Relaxed structures from a DFT study of these cases:
- (1,3-cyclohexadiene)(p-cymene)ruthenium adsorbed on a full inhibitor layer of aniline (bound by aniline → C6H6N* + ½ H2; 1.9 per nm²) on bare Ru(0001)
- the reaction Ru(cymene)(chd) → C16H21Ru* + H* (by C-H scission; Ru(cymene)(chd) = (1,3-cyclohexadiene)(p-cymene)ruthenium) at a full inhibitor layer of aniline (bound by aniline → C6H6N* + ½ H2; 1.9 per nm²) on bare Ru(0001)
- the reaction [C6H6N]* + Ru(cymene)(chd) → [C6H6N]Ru(cymene)* + chd (Ru(cymene)(chd) = (1,3-cyclohexadiene)(p-cymene)ruthenium) at a full inhibitor layer of aniline (bound by aniline → C6H6N* + ½ H2; 1.9 per nm²) on bare Ru(0001)
- the reaction Ru(cymene)(chd) → Ru(cymene)* + chd* (Ru(cymene)(chd) = (1,3-cyclohexadiene)(p-cymene)ruthenium) at a full inhibitor layer of aniline (bound by aniline → C6H6N* + ½ H2; 1.9 per nm²) on bare Ru(0001)
- (1,3-cyclohexadiene)(p-cymene)ruthenium adsorbed on a full inhibitor layer of aniline (bound by aniline → C6H6N* + ½ H2; 1.9 per nm²), less one molecule per cell, on bare Ru(0001)
- the reaction Ru(cymene)(chd) → C16H21Ru* + H* (by C-H scission; Ru(cymene)(chd) = (1,3-cyclohexadiene)(p-cymene)ruthenium) at a full inhibitor layer of aniline (bound by aniline → C6H6N* + ½ H2; 1.9 per nm²), less one molecule per cell, on bare Ru(0001)
- the reaction [C6H6N]* + Ru(cymene)(chd) → [C6H6N]Ru(cymene)* + chd (Ru(cymene)(chd) = (1,3-cyclohexadiene)(p-cymene)ruthenium) at a full inhibitor layer of aniline (bound by aniline → C6H6N* + ½ H2; 1.9 per nm²), less one molecule per cell, on bare Ru(0001)

They can include metastable forms and reference structures, such as a clean host or a free molecule. Learned potentials proposed many of the starting structures, and made any amorphous part.

A slab (C34H40N3Ru101), relaxed in r2SCAN+rVV10 with the first 50 atoms held:
178
Lattice="13.485 0 0 -6.7425 11.6784 0 0 0 27.5" pbc="T T F"
Ru 0 1.557 6
Ru 2.697 1.557 6
Ru 5.394 1.557 6
Ru 8.091 1.557 6
Ru 10.788 1.557 6
Ru -1.349 3.893 6
Ru 1.348 3.893 6
Ru 4.045 3.893 6
Ru 6.742 3.893 6
Ru 9.439 3.893 6
Ru -2.697 6.229 6
Ru 0 6.229 6
Ru 2.697 6.229 6
Ru 5.394 6.229 6
Ru 8.091 6.229 6
Ru -4.046 8.564 6
Ru -1.349 8.564 6
Ru 1.348 8.564 6
Ru 4.045 8.564 6
Ru 6.742 8.564 6
Ru -5.394 10.9 6
Ru -2.697 10.9 6
Ru 0 10.9 6
Ru 2.697 10.9 6
Ru 5.394 10.9 6
Ru 1.348 0.779 8.126
Ru 4.045 0.779 8.126
Ru 6.742 0.779 8.126
Ru 9.439 0.779 8.126
Ru 12.136 0.779 8.126
Ru 0 3.114 8.126
Ru 2.697 3.114 8.126
Ru 5.394 3.114 8.126
Ru 8.091 3.114 8.126
Ru 10.788 3.114 8.126
Ru -1.349 5.45 8.126
Ru 1.348 5.45 8.126
Ru 4.045 5.45 8.126
Ru 6.742 5.45 8.126
Ru 9.439 5.45 8.126
Ru -2.697 7.786 8.126
Ru 0 7.786 8.126
Ru 2.697 7.786 8.126
Ru 5.394 7.786 8.126
Ru 8.091 7.786 8.126
Ru -4.046 10.121 8.126
Ru -1.349 10.121 8.126
Ru 1.348 10.121 8.126
Ru 4.045 10.121 8.126
Ru 6.742 10.121 8.126
Ru 2.689 1.562 10.238
Ru 8.098 1.551 10.248
Ru -1.35 3.893 10.226
Ru 6.744 3.881 10.247
Ru 5.397 6.228 10.225
Ru -1.345 8.556 10.242
Ru 4.04 8.565 10.247
Ru -2.694 10.9 10.226
Ru 5.399 1.547 10.26
Ru -0.006 1.553 10.253
Ru 10.797 1.554 10.252
Ru 1.345 3.901 10.25
Ru 4.053 3.893 10.251
Ru 9.44 3.898 10.251
Ru -2.706 6.231 10.263
Ru 0.004 6.219 10.268
Ru 2.698 6.233 10.262
Ru 8.083 6.232 10.276
Ru -4.044 8.564 10.265
Ru 1.348 8.563 10.256
Ru 6.745 8.561 10.25
Ru -5.389 10.902 10.256
Ru -0.003 10.905 10.265
Ru 2.699 10.91 10.256
Ru 5.399 10.899 10.259
Ru 12.151 0.727 12.307
Ru 1.341 0.777 12.297
Ru 4.025 0.832 12.315
Ru 9.444 0.76 12.29
Ru 0.033 3.085 12.318
Ru 2.701 3.12 12.268
Ru 5.41 3.112 12.292
Ru 8.116 3.085 12.272
Ru 10.775 3.1 12.339
Ru 4.052 5.44 12.32
Ru 6.78 5.394 12.345
Ru -1.363 5.495 12.342
Ru 9.448 5.455 12.297
Ru -2.678 7.787 12.291
Ru 0.037 7.806 12.283
Ru 2.663 7.833 12.3
Ru 5.393 7.817 12.314
Ru -4.049 10.13 12.32
Ru -1.316 10.087 12.347
Ru 1.393 10.105 12.29
Ru 4.044 10.153 12.298
Ru 6.724 10.156 12.286
Ru 6.776 0.797 12.361
Ru 1.367 5.465 12.358
Ru 8.109 7.789 12.356
C 2.911 0.053 14.405
C 5.405 0.077 14.434
C 4.142 0.792 14.446
C -1.218 2.556 14.426
C 0.018 4.721 14.446
C 5.582 4.771 14.428
C 4.318 6.881 14.429
C 6.81 6.939 14.447
C 5.54 7.638 14.444
N 6.557 0.808 14.474
C 11.007 3.236 14.488
C 0.029 3.269 14.451
C -2.473 4.669 14.45
C -1.251 5.419 14.495
N 1.212 5.374 14.493
C 4.317 5.451 14.474
C 6.82 5.491 14.495
N 7.953 7.682 14.496
C -2.605 9.606 14.455
C -3.858 10.3 14.475
C -1.351 10.303 14.491
H 1.994 0.581 14.679
H 12.28 1.502 14.704
H 5.613 3.712 14.696
H 10.093 5.181 14.739
H 1.057 6.351 14.749
H 3.404 7.401 14.72
H -2.611 8.552 14.74
H 4.076 11.037 14.725
H 7.334 0.244 14.82
H 3.434 4.946 14.849
H 8.734 7.084 14.766
H -4.735 9.78 14.845
H 4.152 1.792 14.866
H 10.151 2.72 14.907
H 0.909 2.798 14.878
H 7.697 4.993 14.899
H -1.255 6.427 14.901
H 5.535 8.632 14.874
H -0.48 9.812 14.911
H 1.894 9.915 14.961
H 6.435 11.107 15.408
C 3.864 10.477 15.639
C 2.603 9.851 15.787
H 8.62 1.677 15.921
H 0.559 8.335 16.016
C 6.207 11.004 16.476
C 4.844 10.395 16.664
H 13.016 0.316 16.933
H 6.979 10.375 16.923
C 8.642 1.392 16.973
H 1.904 6.45 17.023
C 0.933 8.408 17.049
C 2.253 9.147 16.957
H 6.548 0.991 17.076
H 10.704 2.195 17.259
H 0.196 6.413 17.471
H -0.285 10.155 17.463
Ru 2.945 11.241 17.501
C 1.123 6.981 17.571
C 7.303 1.507 17.674
C 9.854 1.671 17.686
H 6.99 2.56 17.708
C 4.511 9.678 17.842
H -1.054 8.612 17.898
C -0.108 9.16 17.874
C 3.223 9.118 18.007
H 1.393 6.985 18.629
H 5.229 9.615 18.652
H 2.977 8.639 18.947
H 0.244 9.287 18.901
C 9.919 1.068 18.976
C 7.385 0.911 19.084
H 6.619 0.145 19.225
C 8.756 0.305 19.317
H 10.82 1.11 19.579
H 7.192 1.68 19.844
H 2.097 11.361 20.206

A slab (C34H40N3Ru101), relaxed in r2SCAN+rVV10 with the first 50 atoms held:
178
Lattice="13.485 0 0 -6.7425 11.6784 0 0 0 27.5" pbc="T T F"
Ru 0 1.557 6
Ru 2.697 1.557 6
Ru 5.394 1.557 6
Ru 8.091 1.557 6
Ru 10.788 1.557 6
Ru -1.349 3.893 6
Ru 1.348 3.893 6
Ru 4.045 3.893 6
Ru 6.742 3.893 6
Ru 9.439 3.893 6
Ru -2.697 6.229 6
Ru 0 6.229 6
Ru 2.697 6.229 6
Ru 5.394 6.229 6
Ru 8.091 6.229 6
Ru -4.046 8.564 6
Ru -1.349 8.564 6
Ru 1.348 8.564 6
Ru 4.045 8.564 6
Ru 6.742 8.564 6
Ru -5.394 10.9 6
Ru -2.697 10.9 6
Ru 0 10.9 6
Ru 2.697 10.9 6
Ru 5.394 10.9 6
Ru 1.348 0.779 8.126
Ru 4.045 0.779 8.126
Ru 6.742 0.779 8.126
Ru 9.439 0.779 8.126
Ru 12.136 0.779 8.126
Ru 0 3.114 8.126
Ru 2.697 3.114 8.126
Ru 5.394 3.114 8.126
Ru 8.091 3.114 8.126
Ru 10.788 3.114 8.126
Ru -1.349 5.45 8.126
Ru 1.348 5.45 8.126
Ru 4.045 5.45 8.126
Ru 6.742 5.45 8.126
Ru 9.439 5.45 8.126
Ru -2.697 7.786 8.126
Ru 0 7.786 8.126
Ru 2.697 7.786 8.126
Ru 5.394 7.786 8.126
Ru 8.091 7.786 8.126
Ru -4.046 10.121 8.126
Ru -1.349 10.121 8.126
Ru 1.348 10.121 8.126
Ru 4.045 10.121 8.126
Ru 6.742 10.121 8.126
Ru 2.689 1.562 10.238
Ru 8.099 1.552 10.249
Ru -1.349 3.893 10.226
Ru 1.346 3.902 10.249
Ru 6.745 3.882 10.247
Ru 9.44 3.899 10.25
Ru 5.397 6.229 10.225
Ru -1.345 8.556 10.241
Ru 4.041 8.565 10.244
Ru -2.693 10.901 10.225
Ru 5.4 1.548 10.26
Ru -0.005 1.554 10.254
Ru 10.797 1.554 10.254
Ru 4.054 3.894 10.251
Ru -2.705 6.232 10.262
Ru 0.005 6.219 10.267
Ru 2.698 6.233 10.261
Ru 8.084 6.233 10.275
Ru -4.044 8.564 10.264
Ru 1.349 8.564 10.257
Ru 6.746 8.562 10.251
Ru -5.389 10.903 10.258
Ru -0.002 10.907 10.266
Ru 2.7 10.911 10.257
Ru 5.4 10.9 10.261
Ru 12.15 0.723 12.312
Ru 1.343 0.777 12.299
Ru 4.026 0.833 12.314
Ru 9.447 0.756 12.295
Ru 0.035 3.086 12.318
Ru 2.702 3.122 12.268
Ru 5.413 3.113 12.293
Ru 8.116 3.086 12.272
Ru 10.776 3.102 12.332
Ru 4.052 5.44 12.318
Ru 6.781 5.394 12.343
Ru -1.361 5.496 12.337
Ru 9.449 5.455 12.297
Ru -2.679 7.787 12.292
Ru 0.035 7.806 12.282
Ru 2.666 7.831 12.299
Ru 5.391 7.817 12.313
Ru -4.049 10.129 12.319
Ru -1.317 10.089 12.34
Ru 1.393 10.106 12.29
Ru 4.043 10.155 12.297
Ru 6.721 10.156 12.288
Ru 6.776 0.797 12.364
Ru 1.366 5.467 12.356
Ru 8.108 7.789 12.356
C 2.901 0.063 14.4
C 5.394 0.07 14.435
C 4.138 0.794 14.445
C -1.2 2.562 14.418
C -2.472 4.664 14.447
C 0.019 4.735 14.447
C 5.587 4.765 14.425
C 4.316 6.869 14.428
C 6.807 6.938 14.447
C 5.533 7.632 14.444
N 6.556 0.784 14.481
C 11.019 3.232 14.478
C 0.041 3.283 14.452
C -1.255 5.423 14.491
N 1.209 5.396 14.491
C 4.32 5.44 14.472
C 6.821 5.49 14.494
N 7.948 7.684 14.496
C -2.633 9.608 14.456
C -3.878 10.311 14.477
C -1.374 10.297 14.485
H 1.986 0.598 14.671
H 12.303 1.506 14.688
H 5.622 3.705 14.694
H 10.091 5.169 14.737
H 1.047 6.373 14.739
H 3.4 7.382 14.721
H -2.645 8.555 14.744
H 7.325 0.196 14.809
H 3.437 4.932 14.845
H 8.73 7.088 14.768
H -4.762 9.799 14.84
H 4.153 1.796 14.863
H 10.169 2.708 14.896
H 0.924 2.818 14.879
H 7.701 4.995 14.896
H -1.269 6.432 14.893
H 5.526 8.628 14.871
H 1.744 9.51 14.93
H -0.505 9.804 14.905
H 3.979 10.57 14.861
H 8.486 1.801 15.835
C 3.62 10.141 15.799
C 2.322 9.577 15.854
H 0.162 8.207 16.026
H 5.913 11.439 16.009
H 6.547 10.009 16.819
C 8.642 1.497 16.866
C 5.8 10.808 16.892
H 10.771 1.793 16.962
C 4.424 10.22 16.959
H 1.459 6.312 17.058
C 0.494 8.273 17.072
C 1.82 9.006 17.051
H 6.616 0.72 17.179
Ru 2.461 11.184 17.392
H -0.257 6.277 17.483
H -0.747 10.013 17.467
C 7.593 0.894 17.617
C 9.898 1.529 17.557
C 0.671 6.844 17.594
H -1.53 8.461 17.828
H 6.024 11.4 17.781
C -0.585 9.01 17.864
C 2.61 9.14 18.219
C 3.904 9.724 18.187
H 0.929 6.85 18.656
C 7.992 0.447 18.916
H -0.293 9.106 18.912
C 9.962 1.985 19.002
H 9.912 3.081 19.052
H 4.489 9.801 19.093
H 2.215 8.799 19.169
H 10.934 1.706 19.418
H 0.536 11.496 19.444
C 8.826 1.345 19.809
H 8.188 2.113 20.265
H 9.228 0.752 20.634

A slab (C34H40N3Ru101), relaxed in r2SCAN+rVV10 with the first 50 atoms held:
178
Lattice="13.485 0 0 -6.7425 11.6784 0 0 0 27.5" pbc="T T F"
Ru 0 1.557 6
Ru 2.697 1.557 6
Ru 5.394 1.557 6
Ru 8.091 1.557 6
Ru 10.788 1.557 6
Ru -1.349 3.893 6
Ru 1.348 3.893 6
Ru 4.045 3.893 6
Ru 6.742 3.893 6
Ru 9.439 3.893 6
Ru -2.697 6.229 6
Ru 0 6.229 6
Ru 2.697 6.229 6
Ru 5.394 6.229 6
Ru 8.091 6.229 6
Ru -4.046 8.564 6
Ru -1.349 8.564 6
Ru 1.348 8.564 6
Ru 4.045 8.564 6
Ru 6.742 8.564 6
Ru -5.394 10.9 6
Ru -2.697 10.9 6
Ru 0 10.9 6
Ru 2.697 10.9 6
Ru 5.394 10.9 6
Ru 1.348 0.779 8.126
Ru 4.045 0.779 8.126
Ru 6.742 0.779 8.126
Ru 9.439 0.779 8.126
Ru 12.136 0.779 8.126
Ru 0 3.114 8.126
Ru 2.697 3.114 8.126
Ru 5.394 3.114 8.126
Ru 8.091 3.114 8.126
Ru 10.788 3.114 8.126
Ru -1.349 5.45 8.126
Ru 1.348 5.45 8.126
Ru 4.045 5.45 8.126
Ru 6.742 5.45 8.126
Ru 9.439 5.45 8.126
Ru -2.697 7.786 8.126
Ru 0 7.786 8.126
Ru 2.697 7.786 8.126
Ru 5.394 7.786 8.126
Ru 8.091 7.786 8.126
Ru -4.046 10.121 8.126
Ru -1.349 10.121 8.126
Ru 1.348 10.121 8.126
Ru 4.045 10.121 8.126
Ru 6.742 10.121 8.126
Ru 2.694 1.562 10.245
Ru -1.345 3.895 10.231
Ru 1.345 3.898 10.248
Ru 4.038 3.892 10.221
Ru 6.753 3.87 10.224
Ru 8.102 6.234 10.23
Ru 5.371 6.259 10.23
Ru -4.044 8.573 10.237
Ru -1.343 8.56 10.226
Ru 1.352 8.554 10.221
Ru -5.394 10.909 10.217
Ru -2.684 10.901 10.221
Ru 2.718 10.906 10.245
Ru -0.009 1.54 10.274
Ru 5.398 1.555 10.265
Ru 8.087 1.561 10.275
Ru 10.804 1.557 10.273
Ru 9.454 3.905 10.276
Ru -2.699 6.216 10.267
Ru -0.001 6.211 10.26
Ru 2.699 6.233 10.262
Ru 4.058 8.596 10.262
Ru 6.735 8.591 10.254
Ru -0.018 10.913 10.255
Ru 5.395 10.891 10.277
Ru 6.74 5.461 12.244
Ru 1.341 10.071 12.246
Ru 1.364 0.779 12.286
Ru 4.042 0.803 12.317
Ru 9.445 0.8 12.308
Ru 12.175 0.75 12.345
Ru 0.041 3.079 12.327
Ru 2.713 3.114 12.263
Ru 5.4 3.141 12.333
Ru 8.109 3.12 12.308
Ru 10.81 3.114 12.332
Ru -1.349 5.494 12.347
Ru 1.38 5.47 12.345
Ru 4.051 5.471 12.323
Ru 9.398 5.533 12.35
Ru -2.659 7.805 12.272
Ru 0.028 7.779 12.252
Ru 2.678 7.796 12.266
Ru 8.115 7.76 12.312
Ru -4.055 10.114 12.294
Ru 6.75 0.795 12.367
Ru 5.396 7.87 12.359
Ru -1.307 10.059 12.362
Ru 6.836 10.076 12.41
Ru 3.915 10.146 12.661
H 1.276 10.111 14.017
H 9.104 0.502 14.122
N 8.346 6.511 14.066
C 5.836 6.457 14.229
C 2.427 10.006 14.224
C 7.083 4.349 14.266
C 7.12 5.791 14.278
C 3.076 11.304 14.347
C 4.189 0.632 14.437
C -1.052 2.582 14.428
C 5.848 3.602 14.445
C 0.126 4.778 14.45
C 4.585 5.736 14.422
C -2.511 9.44 14.397
C -3.775 10.119 14.416
Ru 5.817 10.23 14.387
C -3.769 11.553 14.36
N 6.605 0.659 14.529
C 11.152 3.234 14.484
C 0.164 3.33 14.453
H 8.026 3.819 14.478
C 4.611 4.312 14.494
C -2.359 4.664 14.506
C -1.161 5.441 14.512
N 1.306 5.45 14.501
H 5.831 7.541 14.464
C -1.278 10.157 14.511
C -1.285 11.605 14.46
H 2.054 0.408 14.605
H 12.486 1.524 14.694
H 1.116 6.428 14.722
H -2.508 8.381 14.67
H 7.361 0.052 14.83
H 1.08 2.881 14.822
H 10.205 5.144 14.812
H -4.632 9.583 14.796
H 4.16 1.609 14.903
H 5.947 2.614 14.883
H 10.304 2.705 14.905
H 3.717 3.817 14.862
H 3.743 6.251 14.867
H -1.181 6.447 14.921
H 8.812 6.831 14.915
H -0.419 9.66 14.951
H 2.341 8.026 15.216
C 2.463 9.092 15.383
H -5.529 10.976 15.721
C 3.669 11.619 15.712
H 10.579 1.011 15.83
H 7.32 8.55 15.771
H 4.652 11.158 15.891
H 0.731 1.511 16.263
C 6.689 9.295 16.253
C 7.073 10.673 16.256
C 2.559 9.601 16.619
H 4.606 7.181 16.654
C 2.745 11.075 16.811
H 1.776 11.595 16.764
H 6.241 6.739 17.106
C 0.524 1.258 17.307
C 5.81 8.839 17.29
C 6.657 11.557 17.29
H 12.127 2.346 17.372
C 5.409 7.4 17.363
H 2.529 8.949 17.485
H 2.542 0.486 17.609
H 0.067 3.324 17.736
H 3.165 11.293 17.793
C -0.388 2.34 17.873
C 1.872 1.234 18.039
H 2.361 2.209 17.974
C 5.39 9.733 18.247
C 5.812 11.081 18.263
H 5.053 7.141 18.36
H -0.556 2.201 18.943
H 4.749 9.375 19.047
H 12.232 0.047 19.073
H 1.728 0.99 19.095

A slab (C34H40N3Ru101), relaxed in r2SCAN+rVV10 with the first 50 atoms held:
178
Lattice="13.485 0 0 -6.7425 11.6784 0 0 0 27.5" pbc="T T F"
Ru 0 1.557 6
Ru 2.697 1.557 6
Ru 5.394 1.557 6
Ru 8.091 1.557 6
Ru 10.788 1.557 6
Ru -1.349 3.893 6
Ru 1.348 3.893 6
Ru 4.045 3.893 6
Ru 6.742 3.893 6
Ru 9.439 3.893 6
Ru -2.697 6.229 6
Ru 0 6.229 6
Ru 2.697 6.229 6
Ru 5.394 6.229 6
Ru 8.091 6.229 6
Ru -4.046 8.564 6
Ru -1.349 8.564 6
Ru 1.348 8.564 6
Ru 4.045 8.564 6
Ru 6.742 8.564 6
Ru -5.394 10.9 6
Ru -2.697 10.9 6
Ru 0 10.9 6
Ru 2.697 10.9 6
Ru 5.394 10.9 6
Ru 1.348 0.779 8.126
Ru 4.045 0.779 8.126
Ru 6.742 0.779 8.126
Ru 9.439 0.779 8.126
Ru 12.136 0.779 8.126
Ru 0 3.114 8.126
Ru 2.697 3.114 8.126
Ru 5.394 3.114 8.126
Ru 8.091 3.114 8.126
Ru 10.788 3.114 8.126
Ru -1.349 5.45 8.126
Ru 1.348 5.45 8.126
Ru 4.045 5.45 8.126
Ru 6.742 5.45 8.126
Ru 9.439 5.45 8.126
Ru -2.697 7.786 8.126
Ru 0 7.786 8.126
Ru 2.697 7.786 8.126
Ru 5.394 7.786 8.126
Ru 8.091 7.786 8.126
Ru -4.046 10.121 8.126
Ru -1.349 10.121 8.126
Ru 1.348 10.121 8.126
Ru 4.045 10.121 8.126
Ru 6.742 10.121 8.126
Ru 0.002 1.554 10.246
Ru 2.686 1.561 10.238
Ru 8.093 1.557 10.24
Ru -1.346 3.895 10.222
Ru 1.347 3.906 10.244
Ru 4.051 3.889 10.241
Ru 6.741 3.879 10.239
Ru 9.435 3.903 10.231
Ru 5.395 6.226 10.225
Ru -1.35 8.554 10.239
Ru 6.741 8.566 10.247
Ru -2.699 10.898 10.224
Ru 5.394 1.548 10.252
Ru 10.794 1.548 10.254
Ru -2.705 6.232 10.261
Ru 0.004 6.214 10.265
Ru 2.695 6.236 10.27
Ru 8.083 6.232 10.267
Ru -4.045 8.561 10.263
Ru 1.353 8.57 10.258
Ru 4.039 8.592 10.255
Ru -5.391 10.902 10.26
Ru -0.004 10.905 10.265
Ru 2.71 10.904 10.256
Ru 5.386 10.896 10.262
Ru 1.346 0.765 12.295
Ru 4.026 0.825 12.31
Ru 6.765 0.791 12.342
Ru 9.419 0.795 12.302
Ru 12.183 0.753 12.313
Ru 0.033 3.072 12.339
Ru 2.706 3.121 12.264
Ru 5.408 3.118 12.289
Ru 8.127 3.078 12.257
Ru 10.788 3.123 12.31
Ru 4.05 5.436 12.326
Ru 6.786 5.374 12.344
Ru 9.45 5.449 12.282
Ru -1.355 5.491 12.334
Ru -2.683 7.779 12.293
Ru 0.023 7.802 12.274
Ru 2.659 7.824 12.297
Ru 5.401 7.786 12.283
Ru -4.065 10.116 12.324
Ru -1.321 10.084 12.324
Ru 1.371 10.096 12.285
Ru 6.72 10.133 12.295
Ru 1.372 5.479 12.363
Ru 8.096 7.772 12.351
Ru 3.999 10.134 12.607
H 10.807 0.11 13.35
C 2.888 0.032 14.408
C 4.14 0.74 14.441
N 6.555 0.696 14.445
C -0.999 2.55 14.398
C 11.175 3.151 14.43
C 5.728 4.533 14.399
C 4.321 6.548 14.417
C 6.812 6.779 14.425
C 5.498 7.385 14.373
C -2.68 9.555 14.438
C -1.358 11.672 14.412
C 0.189 3.338 14.47
C -2.399 4.576 14.453
C 0.087 4.786 14.459
C 4.417 5.134 14.472
C 6.912 5.342 14.494
C -1.226 5.402 14.495
N 1.242 5.499 14.511
N 7.904 7.603 14.476
C -1.403 10.221 14.467
C -3.913 10.279 14.483
H 7.334 0.094 14.727
H 1.987 0.581 14.692
H 12.55 1.502 14.687
H 5.835 3.476 14.663
H 10.138 5.026 14.744
H 1.033 6.475 14.728
H 3.393 7.003 14.746
H -2.708 8.5 14.719
C 3.874 10.011 14.728
H 10.357 2.546 14.796
H 8.72 7.064 14.767
H 5.426 8.375 14.784
H 4.178 1.737 14.868
H 1.106 2.923 14.877
H 3.575 4.566 14.852
H 7.831 4.895 14.864
H -1.297 6.404 14.908
H -0.543 9.707 14.889
H -4.801 9.781 14.855
H 1.967 8.95 14.982
H 5.563 11.252 15.21
C 2.89 9.282 15.464
C 4.895 10.503 15.643
H 6.471 9.101 16.223
H 9.344 2.586 16.388
H 7.258 1.277 16.452
Ru 3.062 11.104 16.604
C 5.602 9.61 16.662
C 3.2 8.997 16.835
H 11.632 2.806 16.855
H -0.401 0.778 16.959
C 9.3 1.695 17.003
H 4.829 7.587 16.951
C 8.102 0.956 17.051
H -0.692 10.944 17.144
C 4.603 8.615 17.262
H 2.401 8.537 17.418
H 6.002 10.259 17.447
C 10.439 1.313 17.748
C -0.495 1.464 17.801
H 0.329 2.179 17.758
C 11.659 2.205 17.768
C 1.234 11.513 17.9
C -0.053 10.754 18.007
H 0.123 9.678 18.075
H 4.657 8.621 18.354
C 10.33 0.182 18.602
H -0.376 0.886 18.722
C 2.367 11.145 18.669
H 10.614 3.735 18.919
H -0.606 11.052 18.904
C 11.544 3.165 18.959
H -1.106 3.868 18.963
H 4.431 11.538 19.198
H 2.309 10.263 19.298
H 11.559 2.612 19.902

A slab (C34H40N3Ru101), relaxed in r2SCAN+rVV10 with the first 50 atoms held:
178
Lattice="13.485 0 0 -6.7425 11.6784 0 0 0 27.5" pbc="T T F"
Ru 0 1.557 6
Ru 2.697 1.557 6
Ru 5.394 1.557 6
Ru 8.091 1.557 6
Ru 10.788 1.557 6
Ru -1.349 3.893 6
Ru 1.348 3.893 6
Ru 4.045 3.893 6
Ru 6.742 3.893 6
Ru 9.439 3.893 6
Ru -2.697 6.229 6
Ru 0 6.229 6
Ru 2.697 6.229 6
Ru 5.394 6.229 6
Ru 8.091 6.229 6
Ru -4.046 8.564 6
Ru -1.349 8.564 6
Ru 1.348 8.564 6
Ru 4.045 8.564 6
Ru 6.742 8.564 6
Ru -5.394 10.9 6
Ru -2.697 10.9 6
Ru 0 10.9 6
Ru 2.697 10.9 6
Ru 5.394 10.9 6
Ru 1.348 0.779 8.126
Ru 4.045 0.779 8.126
Ru 6.742 0.779 8.126
Ru 9.439 0.779 8.126
Ru 12.136 0.779 8.126
Ru 0 3.114 8.126
Ru 2.697 3.114 8.126
Ru 5.394 3.114 8.126
Ru 8.091 3.114 8.126
Ru 10.788 3.114 8.126
Ru -1.349 5.45 8.126
Ru 1.348 5.45 8.126
Ru 4.045 5.45 8.126
Ru 6.742 5.45 8.126
Ru 9.439 5.45 8.126
Ru -2.697 7.786 8.126
Ru 0 7.786 8.126
Ru 2.697 7.786 8.126
Ru 5.394 7.786 8.126
Ru 8.091 7.786 8.126
Ru -4.046 10.121 8.126
Ru -1.349 10.121 8.126
Ru 1.348 10.121 8.126
Ru 4.045 10.121 8.126
Ru 6.742 10.121 8.126
Ru 5.399 1.548 10.244
Ru 2.681 1.567 10.233
Ru 8.1 1.559 10.247
Ru -1.347 3.885 10.248
Ru 1.355 3.905 10.236
Ru 4.053 3.891 10.248
Ru 6.742 3.882 10.232
Ru 9.439 3.891 10.238
Ru 5.399 6.228 10.218
Ru -1.348 8.559 10.233
Ru 6.752 8.561 10.245
Ru -2.697 10.895 10.219
Ru -0.004 1.557 10.262
Ru 10.782 1.566 10.272
Ru -2.698 6.229 10.26
Ru 0.002 6.212 10.262
Ru 2.701 6.238 10.253
Ru 8.087 6.233 10.267
Ru -4.043 8.562 10.265
Ru 1.35 8.564 10.253
Ru 4.045 8.574 10.253
Ru -5.388 10.902 10.255
Ru 0.003 10.905 10.265
Ru 2.707 10.924 10.264
Ru 5.396 10.899 10.265
Ru 12.193 0.745 12.289
Ru 1.341 0.766 12.306
Ru 4.018 0.836 12.282
Ru 6.737 0.798 12.329
Ru 2.702 3.13 12.266
Ru 5.419 3.106 12.281
Ru 8.122 3.094 12.279
Ru 4.057 5.436 12.317
Ru 6.796 5.377 12.323
Ru -1.355 5.506 12.34
Ru 9.46 5.46 12.278
Ru -2.683 7.785 12.286
Ru 0.01 7.809 12.264
Ru 2.681 7.815 12.274
Ru 5.412 7.793 12.294
Ru -4.061 10.119 12.328
Ru -1.329 10.097 12.335
Ru 1.379 10.089 12.299
Ru 4.053 10.142 12.327
Ru 6.727 10.142 12.281
Ru 0.05 3.071 12.382
Ru 10.824 3.128 12.417
Ru 1.386 5.524 12.357
Ru 8.109 7.771 12.354
Ru 9.46 0.702 12.45
H 9.403 2.313 13.344
C 3.146 11.421 14.317
C 2.761 0.05 14.374
C 5.259 0.108 14.378
C 3.99 0.802 14.407
N 6.391 0.88 14.392
C 5.636 4.632 14.383
C 4.346 6.721 14.41
C 6.846 6.807 14.427
C 5.567 7.485 14.399
C -0.613 2.749 14.496
C 11.491 3.207 14.495
C 0.475 3.651 14.469
C -2.221 4.623 14.47
C 0.228 5.08 14.457
C 4.363 5.298 14.462
C 6.87 5.364 14.472
C -1.138 5.561 14.491
N 1.312 5.884 14.501
N 7.973 7.576 14.49
C -2.726 9.623 14.457
C -3.982 10.301 14.487
C -1.47 10.331 14.469
H 5.675 3.565 14.625
H 1.026 6.859 14.629
H 1.284 10.234 14.566
H 1.84 0.575 14.651
H 8.769 6.988 14.74
H 3.43 7.223 14.713
H 7.189 0.407 14.822
H 3.99 1.81 14.813
H 1.455 3.341 14.825
H 7.76 4.865 14.843
H 10.281 4.986 14.767
H 5.567 8.468 14.838
H -2.721 8.574 14.756
H -4.856 9.769 14.845
H 11.633 0.835 14.896
H -0.398 1.75 14.851
H 3.496 4.784 14.859
H -1.305 6.562 14.879
H 10.762 2.59 15.006
H -0.62 9.86 14.951
C 2.265 10.497 14.99
C 11.009 0.011 15.209
H 5.727 10.12 15.182
C 5.051 10.596 15.907
H 6.966 2.485 16.141
H 9.2 3.572 16.272
H 4.282 8.575 16.304
C 2.667 10.008 16.275
Ru 9.263 0.464 16.361
C 4.093 9.615 16.588
H 5.71 11.055 16.649
H 5.415 0.756 16.846
C 7.72 2.088 16.809
H 1.908 9.452 16.826
C 8.994 2.694 16.874
H -2.04 3.543 16.957
H 12.647 1.36 17.193
C 7.408 0.966 17.613
H -0.687 10.968 17.599
C 6.03 0.379 17.661
C 10.02 2.17 17.695
H 4.227 9.65 17.674
C 11.313 2.935 17.857
C -0.934 2.064 18.02
H -0.04 2.69 18.041
C 8.454 0.409 18.387
C 9.746 0.997 18.444
H 5.543 0.644 18.603
H 10.299 4.552 18.915
H 1.523 11.176 18.946
H 12.528 1.495 18.953
C 11.159 3.892 19.046
H 10.514 0.546 19.058
H -1.432 4.509 19.153
H 11.017 3.333 19.974
